Relaxed structures from a DFT study of interstitial H near the interface of monoclinic HfO2(001) on amorphous SiO2

They can include metastable forms and reference structures, such as a clean host or a free molecule. Learned potentials proposed many of the starting structures, and made any amorphous part.

A periodic cell (HHf100O356Si78, charge +1), relaxed in HSE06:
535
Lattice="11.5873 11.5557 0 -11.3424 11.5557 0 0 0 26.6217" pbc="T T T"
O 0.541 4.089 0.027
O -0.959 1.816 0.114
O 1.075 6.731 0.078
O 2.843 8.563 0.119
O -3.533 8.83 0.111
O 7.944 8.835 0.103
O -8.009 11.33 0.094
O 3.437 11.3 0.085
O -0.842 13.383 0.116
O 0.656 15.633 0.057
O 3.009 20.198 0.092
O 1.307 18.293 0.215
O -5.172 15.723 0.318
O 6.283 15.694 0.308
O -1.817 5.301 0.507
O 0.576 9.335 0.535
O 2.904 13.835 0.516
O -8.545 13.867 0.51
O -1.698 16.851 0.525
O 0.722 20.864 0.512
O -3.888 11.796 0.644
O 7.586 11.807 0.618
O 5.445 7.062 0.678
Hf -5.778 11.389 0.702
Hf 5.699 11.413 0.682
O -6.017 7.001 0.766
Hf -1.499 9.022 0.982
Hf 3.658 18.329 0.954
Hf -1.33 20.57 0.974
Hf 3.617 6.856 1.135
Hf 0.794 2.224 1.22
Hf -3.707 4.481 1.245
Hf 0.909 13.79 1.225
Hf -3.564 16.039 1.256
Hf -2.217 12.342 1.415
Hf 9.25 12.34 1.414
Hf -6.589 14.747 1.41
Hf 4.848 14.743 1.39
Hf 0.095 5.57 1.593
Hf -9.05 10.095 1.554
Hf 2.407 10.119 1.564
Hf 0.258 17.142 1.588
Hf -4.651 7.974 1.679
Hf 6.841 7.999 1.673
O 3.682 4.938 1.785
O -10.136 11.874 1.776
O 1.325 11.866 1.786
O -3.025 14.235 1.82
O 8.445 14.239 1.813
O 3.738 16.448 1.759
O -5.608 9.717 1.895
O 5.868 9.73 1.896
O -0.827 7.354 1.997
O -0.708 18.908 2.01
O -1.335 10.684 2.402
O 10.134 10.687 2.402
O -5.866 13.008 2.376
O 5.595 12.998 2.361
O 0.913 3.787 2.528
O -3.711 6.161 2.458
O 1.032 15.331 2.546
O -3.606 17.726 2.455
O -8.176 8.358 2.571
O 3.316 8.358 2.578
O -0.63 1.745 2.738
O -2.848 8.663 2.719
O 8.61 8.664 2.716
O -0.512 13.295 2.744
O 1.712 6.294 2.755
O -7.593 10.966 2.776
O 3.862 10.952 2.79
O -5.027 15.567 2.833
O 6.432 15.569 2.823
O 1.809 17.825 2.82
O -1.135 5.113 3.218
O -7.801 14.416 3.221
O 3.67 14.405 3.228
O -1.018 16.669 3.225
O 1.267 9.735 3.275
O -3.187 12.114 3.295
O 8.268 12.109 3.283
O 1.379 21.295 3.269
O 5.843 7.552 3.442
O -5.569 7.576 3.498
Hf 2.621 4.619 3.697
Hf -1.977 6.972 3.713
Hf -11.117 11.555 3.658
Hf 0.338 11.559 3.667
Hf -4.186 13.842 3.703
Hf 7.273 13.845 3.692
Hf 2.748 16.171 3.7
Hf -1.838 18.523 3.715
Hf -6.623 9.346 3.753
Hf 4.861 9.36 3.765
Hf -7.366 12.61 4.037
Hf 4.096 12.612 4.039
Hf -2.798 10.299 4.109
Hf 8.68 10.3 4.106
Hf 1.899 19.486 4.135
Hf -0.603 3.342 4.165
Hf -5.147 5.682 4.181
Hf 1.758 7.933 4.152
Hf -0.478 14.908 4.163
Hf -5.022 17.235 4.183
O -9.398 12.346 4.41
O 2.064 12.339 4.414
O -2.603 3.035 4.508
O 4.322 5.382 4.485
O -4.807 10.03 4.462
O 6.67 10.006 4.47
O -2.48 14.595 4.513
O 4.448 16.941 4.481
O -0.236 7.55 4.564
O -0.11 19.112 4.567
O -0.914 10.551 5.048
O 10.554 10.56 5.046
O -5.475 12.875 5.042
O 5.991 12.872 5.034
O 1.312 3.641 5.093
O -3.241 5.931 5.112
O 1.434 15.192 5.102
O -3.124 17.491 5.113
O -7.815 8.251 5.161
O 3.643 8.259 5.156
O -0.303 1.472 5.336
O -7.083 10.726 5.346
O -0.183 13.021 5.338
O 2.066 6.08 5.392
O -2.506 8.383 5.368
O 4.394 10.726 5.354
O -4.73 15.34 5.391
O 6.736 15.333 5.385
O 2.196 17.632 5.413
O -2.378 19.943 5.37
O 1.363 8.966 5.923
O -3.18 11.295 5.928
O 8.288 11.303 5.919
O -7.741 13.609 5.898
O 3.723 13.601 5.901
O 1.491 20.528 5.917
O -0.963 4.384 5.951
O 5.957 6.612 6.034
O -0.839 15.942 5.955
O -5.503 6.585 6.051
Hf 1.603 1.738 6.29
Hf -5.18 10.961 6.302
Hf 6.292 10.963 6.307
Hf 1.721 13.294 6.291
Hf -0.481 20.175 6.348
Hf -2.979 4.055 6.352
Hf 3.932 6.359 6.376
Hf -0.615 8.621 6.351
Hf -2.853 15.612 6.355
Hf 4.055 17.912 6.381
Hf -8.353 9.655 6.75
Hf -1.435 11.975 6.72
Hf 10.033 11.976 6.718
Hf -6.019 14.31 6.726
Hf 5.445 14.309 6.723
Hf 0.774 5.065 6.792
Hf -3.765 7.347 6.796
Hf 3.112 9.658 6.753
Hf 0.902 16.621 6.794
Hf -3.637 18.907 6.796
O -9.322 11.447 7.04
O 2.142 11.444 7.041
O 4.377 4.541 7.144
O -4.747 9.122 7.102
O 6.726 9.128 7.109
O -2.368 13.791 7.135
O 9.099 13.793 7.134
O 4.493 16.088 7.142
O -0.146 6.855 7.233
O -0.02 18.412 7.238
O -0.584 10.275 7.645
O -0.46 21.833 7.643
O 1.654 3.354 7.707
O -5.133 12.604 7.66
O 6.334 12.604 7.658
O 1.776 14.907 7.712
O -2.891 5.653 7.766
O -7.461 7.957 7.767
O 4.005 7.957 7.763
O -2.769 17.212 7.765
O 0.109 1.287 7.948
O -6.676 10.517 7.931
O 4.79 10.516 7.933
O 0.23 12.842 7.949
O 2.451 5.916 8.028
O -2.107 8.191 8.03
O -4.316 15.178 7.995
O 7.147 15.177 7.993
O 2.576 17.469 8.039
O -1.984 19.746 8.032
O 2.013 9.301 8.506
O -2.512 11.636 8.52
O 8.95 11.634 8.514
O -7.061 13.988 8.536
O 4.406 13.986 8.536
O 2.134 20.856 8.506
O -0.306 4.705 8.612
O -0.184 16.261 8.616
O -4.793 7.034 8.678
O 6.667 7.032 8.672
Hf -5.795 8.805 8.945
Hf 5.672 8.805 8.946
Hf -10.372 11.112 8.879
Hf 1.092 11.112 8.88
Hf -3.429 13.425 8.909
Hf 8.038 13.426 8.907
Hf 3.327 4.209 8.975
Hf 3.449 15.762 8.978
Hf -1.232 6.51 9.071
Hf -1.108 18.066 9.072
Hf -6.639 12.152 9.29
Hf 4.825 12.152 9.291
Hf 0.161 2.892 9.377
Hf -4.363 5.205 9.441
Hf -2.086 9.828 9.365
Hf 9.379 9.829 9.363
Hf 0.283 14.448 9.378
Hf -4.241 16.761 9.441
Hf 2.492 7.553 9.458
Hf 2.615 19.108 9.459
O -4.073 9.537 9.729
O 7.393 9.533 9.732
O -8.634 11.814 9.665
O 2.83 11.814 9.665
O -1.824 2.435 9.87
O 0.53 7.098 9.921
O -1.703 13.991 9.87
O -6.246 16.446 9.863
O 5.22 16.447 9.862
O 0.653 18.655 9.924
O -0.206 10.134 10.201
O -0.084 21.691 10.2
O 2.024 3.183 10.303
O -4.754 12.4 10.256
O 6.711 12.401 10.254
O 2.145 14.737 10.305
O -2.498 5.374 10.392
O -7.035 7.738 10.39
O 4.43 7.737 10.388
O -2.377 16.927 10.389
O 0.469 0.993 10.547
O -6.325 10.229 10.513
O 5.141 10.229 10.514
O 0.59 12.547 10.548
O -4.003 14.846 10.533
O 7.464 14.846 10.532
O 2.836 5.604 10.632
O 2.96 17.157 10.635
O -1.768 7.914 10.725
O -1.646 19.468 10.728
O 2.114 8.829 11.105
O -2.493 10.949 11.138
O 8.971 10.952 11.134
O -7.024 13.178 11.067
O 4.441 13.178 11.066
O 2.236 20.386 11.107
O -0.21 3.869 11.251
O -0.089 15.423 11.252
O -4.747 6.115 11.511
Hf -9.021 12.766 11.53
Hf 2.443 12.767 11.53
O -4.624 17.675 11.512
Hf -2.245 3.623 11.59
Hf 4.712 5.922 11.629
Hf -4.402 10.459 11.607
Hf 7.063 10.459 11.607
Hf -2.125 15.178 11.589
Hf 4.834 17.477 11.63
Hf 0.116 8.246 11.712
Hf 0.238 19.802 11.713
Hf -0.708 11.532 11.835
Hf 10.757 11.533 11.832
Hf -5.213 13.755 11.799
Hf 6.252 13.755 11.797
Hf -7.61 9.464 11.901
Hf 3.855 9.466 11.9
Hf 1.554 4.593 12.034
Hf 1.676 16.148 12.034
O -8.445 11.137 12.34
O 3.019 11.137 12.339
Hf -3.056 7.029 12.392
O -3.943 8.757 12.373
O 7.523 8.76 12.378
Hf -2.933 18.588 12.395
O -6.332 15.414 12.49
O 5.133 15.415 12.487
O 1.463 6.868 12.573
O 1.585 18.421 12.571
O -0.449 9.832 12.706
O -0.33 21.389 12.705
O 2.543 2.892 12.847
O -1.708 13.204 12.797
O 9.758 13.206 12.794
O 2.665 14.447 12.846
O -4.138 12.227 12.879
O 7.329 12.227 12.877
O -7.46 7.7 12.995
O 4.007 7.703 12.994
O -3.727 14.625 13.042
O 7.737 14.625 13.04
O -2.117 4.942 13.086
O -6.011 10.511 13.085
O 5.453 10.512 13.086
O -1.999 16.504 13.08
O -0.984 7.067 13.176
O -10.652 12.205 13.152
O 0.813 12.206 13.153
O -0.859 18.625 13.177
O 3.286 5.388 13.269
O 3.408 16.94 13.271
Si -7.345 14.668 13.546
Si 4.12 14.668 13.543
Si 2.717 6.88 13.589
O -6.565 13.158 13.601
O 4.904 13.16 13.595
Si -3.095 13.259 13.648
Si 8.371 13.259 13.646
O 0.588 16.33 13.649
Si 2.838 18.432 13.59
O 0.468 4.775 13.65
Si -0.881 5.578 13.938
Si -0.761 17.134 13.935
Si -6.312 11.61 14.237
Si 5.153 11.614 14.235
O 1.602 9.823 14.268
O 1.72 21.373 14.266
O -3.404 6.923 14.365
O -3.273 18.487 14.37
Si -10.644 11.277 14.467
Si 0.821 11.279 14.469
O 2.306 7.407 15.063
O -0.685 11.012 15.056
O 10.78 11.014 15.057
O -7.547 11.054 15.074
O 3.917 11.07 15.075
O -7.442 15.084 15.058
O 4.023 15.076 15.056
O 2.421 18.957 15.062
O -3.148 13.235 15.27
O 8.323 13.235 15.267
O -5.209 11.807 15.386
O 6.258 11.812 15.382
O -1.057 5.378 15.537
Si 1.618 8.8 15.537
O -0.946 16.925 15.531
Si 1.731 20.349 15.535
O -2.495 9.089 15.556
O 8.958 9.106 15.567
O -9.836 11.954 15.718
O 1.624 11.959 15.721
Si -3.247 7.653 15.775
Si -3.118 19.214 15.782
O 0.074 8.645 15.961
Si -1.113 9.763 16.009
O 0.186 20.198 15.957
Si -0.993 21.325 16.013
Si -4.455 12.941 16.236
Si 7.014 12.945 16.232
Si -8.571 11.118 16.302
Si 2.894 11.13 16.305
O 6.77 7.845 16.435
O -4.701 7.868 16.42
O -5.347 14.293 16.441
O 6.128 14.301 16.434
Si -6.739 15.135 16.497
Si 4.736 15.144 16.489
O -9.013 9.59 16.676
O 2.461 9.599 16.677
O 4.776 5.15 16.809
O 4.902 16.72 16.78
O -2.456 6.867 16.98
O -2.308 18.441 16.982
Si -1.222 5.835 17.076
Si -1.088 17.392 17.068
O -1.241 10.314 17.504
O 10.238 10.319 17.51
O -7.822 14.513 17.508
O 3.661 14.53 17.512
O 0.129 6.567 17.581
O -7.942 11.869 17.571
O 3.521 11.885 17.572
O 0.281 18.099 17.555
O -6.893 7.709 17.664
O 4.565 7.708 17.654
O -4.139 12.333 17.697
O 7.327 12.332 17.692
Si -5.384 8.318 17.793
Si 6.072 8.316 17.793
Si 4.182 6.154 17.936
O -5.15 9.903 17.892
O 6.312 9.901 17.872
Si 4.322 17.705 17.932
O 2.601 6 18.106
O 2.744 17.543 18.125
O -1.45 4.665 18.217
O -1.331 16.229 18.211
Si -8.278 13.24 18.37
Si 3.196 13.259 18.371
O 1.492 1.703 18.697
Si -4.432 11.089 18.722
Si 7.029 11.084 18.71
O 1.621 13.294 18.69
Si 1.188 6.37 18.772
Si 1.322 17.917 18.767
Si -1.402 10.594 19.069
Si 10.059 10.584 19.076
O -4.81 7.689 19.187
O 6.624 7.704 19.205
O 4.925 5.687 19.292
O 5.092 17.217 19.263
O -2.995 10.703 19.379
O 8.462 10.688 19.37
O -0.596 11.939 19.428
O 10.853 11.931 19.454
O 1.327 7.717 19.635
O 1.445 19.272 19.616
Si -0.756 4.375 19.685
O 0.649 5.18 19.724
O -7.381 13.282 19.694
O 4.093 13.293 19.695
Si -0.64 15.938 19.679
O 0.766 16.739 19.722
Si 0.504 13.038 19.837
Si 0.379 1.464 19.852
O -0.712 9.399 19.925
O -5.509 11.405 19.881
O 5.946 11.395 19.863
O -0.6 20.941 19.929
O -0.445 2.833 20.001
O -0.337 14.395 19.995
Si -5.327 6.43 20.056
Si 6.107 6.447 20.072
O -4.091 5.445 20.321
O -4.004 17.01 20.33
Si 0.731 8.926 20.491
O -9.65 10.12 20.454
O 1.826 10.13 20.452
Si 0.847 20.467 20.491
Si -6.535 12.344 20.687
Si 4.943 12.35 20.681
O -1.675 4.861 20.928
O -1.571 16.429 20.912
O -10.162 12.552 21.203
O 1.308 12.568 21.184
O -5.999 6.823 21.487
O 5.446 6.834 21.515
O -5.541 13.288 21.526
O 5.961 13.273 21.512
Si -3.033 16.573 21.541
Si -3.142 5.011 21.55
Si -9.275 11.23 21.583
Si 2.199 11.254 21.57
O -7.671 11.542 21.556
O 3.803 11.554 21.552
O 0.558 8.492 22.05
O 5.346 15.75 21.994
O 0.681 20.018 22.044
O -3.605 15.152 22.138
O -6.135 15.762 22.051
O 7.871 15.151 22.155
Si -5.097 14.558 22.383
Si 6.371 14.555 22.375
Si 5.041 5.718 22.606
Si 5.156 17.255 22.567
O -3.173 6.194 22.683
O -3.069 17.744 22.684
O -9.76 10.6 23.019
O 1.703 10.639 23.01
O 3.666 17.377 23.113
O 3.548 5.849 23.18
Si 0.739 9.367 23.392
Si 0.871 20.87 23.401
O -5.463 5.833 23.856
O -0.7 9.821 23.941
O -5.248 14.017 23.915
O 6.179 14.022 23.903
O -5.35 17.422 23.899
O -0.573 21.328 23.947
Si -4.073 6.607 23.98
Si -3.94 18.173 23.993
O 7.123 8.178 24.249
O 1.678 4.546 24.293
O -4.356 8.167 24.255
O 10.276 12.217 24.327
O -1.225 12.256 24.344
O -0.314 2.962 24.419
O -0.109 14.531 24.426
O 1.835 16.213 24.364
Si 3.178 5.036 24.517
O -3.197 10.409 24.501
O 8.28 10.414 24.498
O 1.346 8.47 24.598
O -7.785 12.988 24.598
O 3.652 12.974 24.591
Si 3.342 16.718 24.563
O 1.467 19.958 24.595
O -0.741 5.51 24.739
Si 9.814 10.735 24.797
Si -1.671 10.764 24.801
O -0.622 17.049 24.762
Si -6.49 13.953 24.915
Si 4.928 13.975 24.899
O -7.154 15.429 24.938
O 4.262 15.432 24.942
Si 0.287 4.317 25.04
Si 0.459 15.903 25.068
Si -0.379 1.585 25.212
Si -0.252 13.16 25.215
O -3.307 6.032 25.293
Si -4.2 9.408 25.297
Si 7.276 9.418 25.294
O -3.183 17.591 25.303
O -5.525 10.194 25.729
O 5.944 10.193 25.723
O 1.248 12.619 25.677
O -10.199 12.66 25.669
O 3.565 17.759 25.718
O 3.151 6.022 25.816
Si -1.771 6.225 25.761
Si -1.645 17.765 25.777
H 2.148 6.175 26.036
O -1.325 7.735 25.998
Si 2.883 12.637 25.978
Si -8.564 12.657 25.985
O -1.189 19.269 26.016
Si 1.323 8.269 26.189
Si 1.512 19.77 26.191
O 9.979 10.746 26.415
O -1.501 10.752 26.419
O -6.104 13.38 26.39
O 5.33 13.37 26.371
